Relaxed structures from a DFT study of C on Si's site at the perfect screw dislocation in Si (Fd-3m)

They can include metastable forms and reference structures, such as a clean host or a free molecule. Learned potentials proposed many of the starting structures, and made any amorphous part.

Carriers that the clean core traps (Si576, charge -2), relaxed in r2SCAN:
576
Lattice="20.3435 -18.8596 1.9249 19.8426 18.8596 -1.9245 0 0 15.3992" pbc="T T T"
Si 28.891 9.815 -0.956
Si 13.284 8.967 -0.689
Si 26.657 9.073 -0.735
Si 13.278 6.612 -0.625
Si 15.505 9.772 -0.553
Si 24.415 13.008 -0.578
Si 17.762 5.877 -0.462
Si 24.437 5.927 -0.534
Si 19.981 6.683 -0.452
Si 19.974 9.04 -0.495
Si 22.196 9.845 -0.538
Si 15.506 12.13 -0.522
Si 22.191 12.203 -0.487
Si 17.725 12.933 -0.447
Si 17.79 3.523 -0.321
Si 17.704 15.288 -0.315
Si 19.915 16.104 -0.294
Si 15.734 0.365 -0.027
Si 39.061 0.385 0.009
Si 19.851 18.456 -0.044
Si 13.57 -0.452 0.051
Si 5.594 0.443 0.082
Si 28.786 0.533 0.283
Si 24.646 -3.507 0.395
Si 13.506 -2.811 0.363
Si 5.482 2.787 0.363
Si 34.522 3.471 0.392
Si 26.867 -2.698 0.538
Si 32.304 2.647 0.514
Si 11.32 -3.699 0.646
Si 7.714 3.509 0.612
Si 11.307 -6.018 0.72
Si 7.708 5.884 0.705
Si 29.145 -6.67 0.838
Si 30.015 6.67 0.847
Si 30.021 9.029 0.922
Si 9.055 -6.686 1.042
Si 9.925 9.017 0.971
Si 9.924 6.652 1.052
Si 31.361 -5.902 1.184
Si 27.751 3.683 1.243
Si 27.764 6.002 1.17
Si 12.161 9.762 1.192
Si 25.547 9.849 1.238
Si 31.355 -3.527 1.278
Si 14.409 5.847 1.346
Si 25.547 12.213 1.299
Si 6.765 -2.663 1.376
Si 12.203 2.681 1.351
Si 16.632 6.646 1.438
Si 23.323 6.708 1.402
Si 16.627 9.003 1.388
Si 23.319 9.065 1.37
Si 18.848 9.806 1.43
Si 14.383 12.912 1.391
Si 4.547 -3.488 1.498
Si 33.587 -2.805 1.527
Si 25.564 2.794 1.526
Si 14.424 3.489 1.494
Si 21.103 5.904 1.48
Si 18.841 12.161 1.472
Si 21.059 12.968 1.461
Si 10.284 -0.548 1.605
Si 18.914 2.736 1.637
Si 21.126 3.548 1.613
Si 21.032 15.321 1.602
Si 33.475 -0.461 1.808
Si 25.501 0.435 1.837
Si 23.336 -0.382 1.915
Si 2.198 0.416 1.908
Si 12.404 0.356 1.885
Si 18.989 0.386 1.904
Si 35.699 0.359 1.909
Si 16.782 -0.431 1.955
Si 6.673 -0.339 2.03
Si 19.154 -16.123 2.184
Si 21.364 -15.307 2.206
Si 21.28 -3.541 2.21
Si 16.834 -2.784 2.189
Si 21.344 -12.952 2.337
Si 19.089 -6.701 2.341
Si 14.621 -3.589 2.293
Si 23.491 -2.725 2.255
Si 35.652 2.702 2.268
Si 4.356 3.576 2.289
Si 16.878 -12.22 2.377
Si 23.563 -12.148 2.412
Si 16.874 -9.862 2.427
Si 23.564 -9.79 2.443
Si 19.096 -9.058 2.384
Si 14.633 -5.943 2.423
Si 21.307 -5.895 2.351
Si 14.655 -13.025 2.467
Si 25.791 -6.63 2.514
Si 10.155 -2.772 2.515
Si 12.413 -9.089 2.624
Si 25.785 -8.985 2.579
Si 12.417 -6.74 2.632
Si 28.041 -3.495 2.581
Si 31.155 3.482 2.557
Si 28.027 -5.863 2.703
Si 8.812 2.867 2.658
Si 31.151 5.847 2.699
Si 28.803 0.558 2.805
Si 8.708 0.56 2.933
Si 28.894 9.829 2.9
Si 7.936 -5.866 3.033
Si 11.058 5.851 3.044
Si 32.51 -6.746 3.107
Si 28.907 2.864 3.082
Si 26.664 9.072 3.142
Si 7.946 -3.497 3.154
Si 30.25 -2.773 3.224
Si 11.061 3.484 3.187
Si 13.283 6.636 3.231
Si 26.662 6.715 3.155
Si 13.278 8.999 3.166
Si 24.438 5.932 3.325
Si 15.505 9.781 3.297
Si 22.193 9.838 3.31
Si 15.5 12.137 3.328
Si 24.411 12.998 3.262
Si 34.716 -3.593 3.445
Si 17.756 5.87 3.386
Si 19.976 6.677 3.394
Si 19.972 9.033 3.353
Si 22.189 12.195 3.36
Si 17.72 12.94 3.405
Si 36.928 -2.786 3.549
Si 3.398 -2.718 3.48
Si 15.563 2.7 3.475
Si 17.779 3.513 3.524
Si 24.454 3.577 3.451
Si 17.696 15.296 3.538
Si 22.244 2.767 3.559
Si 19.908 16.107 3.56
Si 26.769 -0.341 3.71
Si 3.241 -0.378 3.823
Si 36.874 -0.433 3.783
Si 15.607 0.357 3.83
Si 22.292 0.417 3.829
Si 39.081 0.384 3.835
Si 19.831 18.457 3.83
Si 13.382 -0.459 3.932
Si 20.102 -0.402 3.858
Si 5.406 0.439 3.901
Si 32.499 0.355 3.855
Si 22.49 -16.094 4.105
Si 18.027 -15.346 4.142
Si 17.954 -3.569 4.128
Si 20.165 -2.754 4.106
Si 30.379 -0.55 4.134
Si 24.639 -3.489 4.241
Si 13.492 -2.803 4.212
Si 5.467 2.797 4.214
Si 18.003 -12.99 4.281
Si 24.684 -12.93 4.339
Si 20.224 -12.181 4.271
Si 20.219 -9.824 4.312
Si 15.756 -6.727 4.336
Si 22.439 -6.659 4.301
Si 17.974 -5.924 4.26
Si 34.516 3.487 4.254
Si 13.537 -12.241 4.438
Si 15.757 -9.083 4.368
Si 22.442 -9.018 4.353
Si 24.662 -5.852 4.396
Si 26.858 -2.667 4.36
Si 32.295 2.679 4.394
Si 26.908 -12.151 4.509
Si 13.537 -9.887 4.504
Si 26.911 -9.796 4.52
Si 11.26 -3.525 4.461
Si 7.654 3.683 4.498
Si 11.267 -5.9 4.556
Si 7.668 6.003 4.571
Si 29.148 -6.685 4.692
Si 30.019 6.653 4.689
Si 29.14 -9.044 4.767
Si 9.929 9.027 4.822
Si 30.019 9.016 4.765
Si 9.051 -6.668 4.901
Si 9.921 6.668 4.897
Si 31.401 -6.02 5.019
Si 27.803 5.885 5.033
Si 31.415 -3.701 5.092
Si 27.81 3.51 5.127
Si 12.159 9.778 5.069
Si 25.533 9.871 5.086
Si 6.774 -2.695 5.195
Si 12.213 2.651 5.229
Si 14.408 5.834 5.193
Si 16.627 9.001 5.236
Si 23.314 9.066 5.221
Si 25.533 12.225 5.152
Si 4.553 -3.504 5.336
Si 14.432 3.472 5.347
Si 21.096 5.907 5.329
Si 16.631 6.642 5.288
Si 23.314 6.71 5.253
Si 18.85 9.806 5.278
Si 18.846 12.163 5.318
Si 14.385 12.913 5.25
Si 21.066 12.972 5.308
Si 33.601 -2.814 5.376
Si 25.578 2.787 5.377
Si 21.042 15.328 5.447
Si 8.69 0.534 5.455
Si 18.906 2.737 5.482
Si 21.117 3.552 5.46
Si 33.663 -0.456 5.688
Si 6.571 -0.372 5.735
Si 18.969 0.385 5.73
Si 25.689 0.443 5.656
Si 16.779 -0.434 5.759
Si 23.463 -0.374 5.757
Si 2.195 0.415 5.807
Si 35.828 0.36 5.767
Si 12.302 0.325 5.878
Si 19.161 -16.126 6.029
Si 16.827 -2.784 6.029
Si 21.372 -15.315 6.052
Si 14.617 -3.594 6.138
Si 21.291 -3.53 6.064
Si 23.508 -2.716 6.113
Si 35.671 2.7 6.11
Si 4.353 3.575 6.145
Si 21.35 -12.959 6.185
Si 16.88 -12.212 6.23
Si 19.098 -9.051 6.237
Si 19.094 -6.695 6.195
Si 21.314 -5.887 6.203
Si 14.658 -13.015 6.328
Si 23.569 -12.155 6.261
Si 16.876 -9.855 6.28
Si 23.564 -9.799 6.292
Si 14.632 -5.948 6.264
Si 12.407 -9.088 6.447
Si 25.791 -9.017 6.423
Si 12.408 -6.73 6.434
Si 25.787 -6.654 6.358
Si 28.009 -3.502 6.402
Si 8.819 2.756 6.365
Si 31.123 3.482 6.436
Si 28.011 -5.868 6.545
Si 10.164 -2.88 6.507
Si 31.134 5.851 6.557
Si 30.362 -0.577 6.656
Si 28.891 9.816 6.743
Si 10.268 -0.574 6.783
Si 7.919 -5.862 6.891
Si 30.257 -2.884 6.931
Si 11.042 5.846 6.886
Si 32.505 -6.727 7.005
Si 7.915 -3.497 7.032
Si 11.028 3.478 7.008
Si 26.653 6.725 6.958
Si 13.284 8.967 7.01
Si 26.657 9.073 6.965
Si 28.914 2.756 7.074
Si 13.279 6.612 7.075
Si 15.505 9.773 7.146
Si 24.415 13.009 7.122
Si 17.762 5.877 7.237
Si 24.437 5.927 7.166
Si 19.981 6.684 7.247
Si 19.974 9.04 7.205
Si 22.196 9.845 7.162
Si 15.506 12.13 7.178
Si 22.191 12.203 7.212
Si 34.713 -3.594 7.301
Si 3.417 -2.72 7.322
Si 15.579 2.707 7.333
Si 24.449 3.573 7.295
Si 17.725 12.933 7.253
Si 36.922 -2.785 7.41
Si 22.236 2.767 7.4
Si 17.79 3.523 7.378
Si 17.704 15.288 7.384
Si 19.915 16.104 7.405
Si 32.396 0.322 7.56
Si 22.288 0.414 7.632
Si 3.37 -0.377 7.681
Si 20.081 -0.403 7.684
Si 26.666 -0.372 7.703
Si 36.871 -0.435 7.682
Si 15.734 0.365 7.673
Si 39.061 0.385 7.709
Si 19.851 18.456 7.656
Si 13.57 -0.452 7.75
Si 5.594 0.443 7.781
Si 22.484 -16.092 7.966
Si 18.037 -15.34 7.988
Si 17.945 -3.565 7.975
Si 20.156 -2.754 7.952
Si 28.786 0.533 7.983
Si 18.01 -12.986 8.129
Si 20.228 -12.18 8.117
Si 17.967 -5.921 8.109
Si 24.646 -3.506 8.095
Si 13.506 -2.811 8.062
Si 5.481 2.787 8.062
Si 34.522 3.471 8.091
Si 24.686 -12.929 8.198
Si 20.222 -9.825 8.159
Si 15.751 -9.081 8.219
Si 22.442 -9.02 8.201
Si 15.747 -6.724 8.187
Si 22.438 -6.664 8.151
Si 24.661 -5.864 8.242
Si 26.867 -2.697 8.237
Si 32.303 2.647 8.214
Si 13.523 -12.229 8.291
Si 11.32 -3.698 8.346
Si 7.714 3.509 8.312
Si 26.903 -12.131 8.407
Si 13.523 -9.865 8.352
Si 26.908 -9.78 8.397
Si 11.307 -6.018 8.419
Si 7.708 5.884 8.405
Si 29.145 -6.67 8.538
Si 30.015 6.671 8.547
Si 29.144 -9.034 8.619
Si 30.021 9.03 8.621
Si 9.055 -6.685 8.742
Si 9.925 9.017 8.67
Si 9.924 6.653 8.751
Si 31.361 -5.902 8.884
Si 27.75 3.683 8.942
Si 27.763 6.003 8.869
Si 12.161 9.763 8.891
Si 25.547 9.85 8.938
Si 31.354 -3.527 8.977
Si 14.408 5.847 9.046
Si 25.546 12.214 8.999
Si 6.765 -2.663 9.075
Si 12.202 2.681 9.05
Si 16.631 6.646 9.138
Si 23.322 6.708 9.102
Si 16.627 9.003 9.088
Si 23.319 9.065 9.07
Si 18.848 9.806 9.129
Si 14.383 12.912 9.091
Si 4.547 -3.488 9.198
Si 33.587 -2.805 9.227
Si 25.564 2.795 9.225
Si 14.424 3.489 9.193
Si 21.103 5.904 9.179
Si 18.841 12.161 9.172
Si 21.059 12.968 9.161
Si 10.284 -0.548 9.305
Si 18.914 2.736 9.336
Si 21.125 3.548 9.312
Si 21.032 15.321 9.302
Si 33.475 -0.461 9.508
Si 25.5 0.436 9.537
Si 23.336 -0.382 9.614
Si 2.197 0.417 9.607
Si 12.404 0.356 9.584
Si 18.988 0.386 9.604
Si 35.699 0.358 9.609
Si 16.781 -0.431 9.655
Si 6.673 -0.338 9.73
Si 19.153 -16.123 9.884
Si 21.364 -15.306 9.905
Si 21.28 -3.541 9.909
Si 16.833 -2.784 9.888
Si 21.344 -12.951 10.037
Si 19.089 -6.701 10.041
Si 14.621 -3.589 9.993
Si 23.49 -2.724 9.955
Si 35.651 2.702 9.968
Si 4.356 3.576 9.988
Si 16.878 -12.22 10.077
Si 23.563 -12.148 10.111
Si 16.873 -9.862 10.127
Si 23.564 -9.79 10.142
Si 19.095 -9.058 10.084
Si 14.633 -5.943 10.123
Si 21.307 -5.895 10.051
Si 14.655 -13.026 10.167
Si 25.791 -6.629 10.213
Si 10.155 -2.771 10.214
Si 12.413 -9.089 10.324
Si 25.785 -8.985 10.278
Si 12.417 -6.74 10.332
Si 28.041 -3.495 10.28
Si 31.154 3.482 10.257
Si 28.028 -5.863 10.402
Si 8.812 2.867 10.358
Si 31.151 5.846 10.398
Si 28.802 0.558 10.505
Si 8.708 0.561 10.633
Si 28.894 9.829 10.599
Si 7.935 -5.866 10.732
Si 11.058 5.851 10.744
Si 32.51 -6.746 10.807
Si 28.906 2.865 10.782
Si 26.664 9.072 10.842
Si 7.946 -3.497 10.854
Si 30.25 -2.772 10.924
Si 11.061 3.485 10.886
Si 13.283 6.637 10.931
Si 26.662 6.715 10.854
Si 13.278 8.999 10.866
Si 24.438 5.932 11.024
Si 15.505 9.781 10.997
Si 22.193 9.838 11.009
Si 15.5 12.137 11.028
Si 24.411 12.999 10.962
Si 34.715 -3.593 11.145
Si 17.756 5.87 11.085
Si 19.976 6.677 11.094
Si 19.972 9.033 11.052
Si 22.189 12.195 11.059
Si 17.719 12.94 11.104
Si 36.927 -2.786 11.248
Si 3.398 -2.718 11.179
Si 15.562 2.7 11.174
Si 17.779 3.513 11.224
Si 24.453 3.577 11.15
Si 17.696 15.296 11.238
Si 22.243 2.767 11.258
Si 19.908 16.107 11.26
Si 26.767 -0.341 11.409
Si 3.241 -0.378 11.523
Si 36.874 -0.433 11.483
Si 15.607 0.357 11.53
Si 22.291 0.417 11.528
Si 39.081 0.384 11.534
Si 19.831 18.457 11.53
Si 13.381 -0.459 11.631
Si 20.102 -0.403 11.557
Si 5.406 0.439 11.601
Si 32.498 0.356 11.554
Si 22.49 -16.094 11.805
Si 18.026 -15.346 11.842
Si 17.953 -3.57 11.828
Si 20.165 -2.755 11.806
Si 30.379 -0.55 11.833
Si 24.638 -3.489 11.941
Si 13.492 -2.803 11.911
Si 5.467 2.797 11.914
Si 18.003 -12.99 11.981
Si 24.684 -12.93 12.039
Si 20.224 -12.181 11.971
Si 20.219 -9.824 12.011
Si 15.756 -6.727 12.035
Si 22.439 -6.659 12
Si 17.974 -5.924 11.96
Si 34.516 3.487 11.953
Si 13.537 -12.241 12.137
Si 15.756 -9.083 12.068
Si 22.442 -9.018 12.053
Si 24.662 -5.852 12.095
Si 26.857 -2.667 12.059
Si 32.295 2.679 12.094
Si 26.908 -12.151 12.209
Si 13.537 -9.887 12.203
Si 26.91 -9.796 12.22
Si 11.26 -3.524 12.161
Si 7.654 3.684 12.197
Si 11.266 -5.9 12.256
Si 7.668 6.003 12.27
Si 29.148 -6.685 12.391
Si 30.019 6.652 12.388
Si 29.14 -9.044 12.466
Si 9.929 9.027 12.522
Si 30.019 9.015 12.465
Si 9.05 -6.667 12.6
Si 9.921 6.668 12.597
Si 31.401 -6.02 12.718
Si 27.803 5.885 12.732
Si 31.414 -3.701 12.791
Si 27.809 3.51 12.827
Si 12.159 9.778 12.768
Si 25.533 9.871 12.785
Si 6.774 -2.695 12.895
Si 12.213 2.65 12.928
Si 14.408 5.834 12.893
Si 16.627 9 12.936
Si 23.314 9.066 12.921
Si 25.533 12.224 12.851
Si 4.553 -3.504 13.036
Si 14.432 3.472 13.047
Si 21.096 5.907 13.028
Si 16.631 6.642 12.988
Si 23.314 6.71 12.953
Si 18.85 9.806 12.977
Si 18.846 12.163 13.018
Si 14.385 12.913 12.95
Si 21.066 12.971 13.008
Si 33.601 -2.814 13.075
Si 25.577 2.787 13.076
Si 21.043 15.328 13.147
Si 8.69 0.533 13.155
Si 18.905 2.737 13.182
Si 21.117 3.552 13.159
Si 33.663 -0.456 13.388
Si 6.571 -0.372 13.434
Si 18.968 0.385 13.43
Si 25.688 0.443 13.356
Si 16.778 -0.434 13.458
Si 23.463 -0.374 13.457
Si 2.195 0.415 13.506
Si 35.828 0.36 13.466
Si 12.302 0.325 13.578
Si 19.161 -16.126 13.729
Si 16.827 -2.784 13.729
Si 21.372 -15.315 13.751
Si 14.617 -3.594 13.837
Si 21.291 -3.531 13.764
Si 23.507 -2.717 13.813
Si 35.671 2.7 13.81
Si 4.353 3.575 13.845
Si 21.35 -12.959 13.885
Si 16.88 -12.213 13.93
Si 19.098 -9.051 13.936
Si 19.093 -6.695 13.894
Si 21.314 -5.887 13.903
Si 14.658 -13.015 14.027
Si 23.569 -12.155 13.961
Si 16.876 -9.855 13.979
Si 23.564 -9.799 13.991
Si 14.632 -5.948 13.963
Si 12.407 -9.088 14.146
Si 25.791 -9.017 14.123
Si 12.408 -6.731 14.134
Si 25.787 -6.654 14.057
Si 28.008 -3.502 14.102
Si 8.819 2.755 14.064
Si 31.124 3.482 14.135
Si 28.011 -5.868 14.245
Si 10.164 -2.88 14.206
Si 31.134 5.851 14.256
Si 30.362 -0.577 14.356
Si 10.268 -0.574 14.482
Si 7.919 -5.862 14.591
Si 30.257 -2.884 14.631
Si 11.042 5.846 14.586
Si 32.504 -6.726 14.704
Si 7.915 -3.497 14.732
Si 11.028 3.478 14.707
Si 26.653 6.724 14.657
Si 28.914 2.756 14.773
Si 34.713 -3.594 15.001
Si 3.418 -2.72 15.021
Si 15.579 2.707 15.033
Si 24.449 3.572 14.995
Si 36.922 -2.785 15.109
Si 22.237 2.767 15.099
Si 32.397 0.322 15.259
Si 22.288 0.414 15.332
Si 3.37 -0.377 15.381
Si 20.082 -0.403 15.384
Si 26.667 -0.373 15.402
Si 36.871 -0.435 15.381
Si 22.485 -16.092 15.666
Si 18.038 -15.34 15.687
Si 17.945 -3.565 15.675
Si 20.156 -2.754 15.651
Si 18.01 -12.986 15.828
Si 20.228 -12.18 15.817
Si 17.967 -5.921 15.809
Si 24.686 -12.929 15.898
Si 20.222 -9.825 15.859
Si 15.751 -9.082 15.919
Si 22.442 -9.021 15.901
Si 15.747 -6.725 15.886
Si 22.438 -6.664 15.85
Si 24.661 -5.865 15.942
Si 13.523 -12.229 15.99
Si 26.903 -12.131 16.107
Si 13.523 -9.865 16.051
Si 26.908 -9.78 16.097
Si 29.144 -9.035 16.318
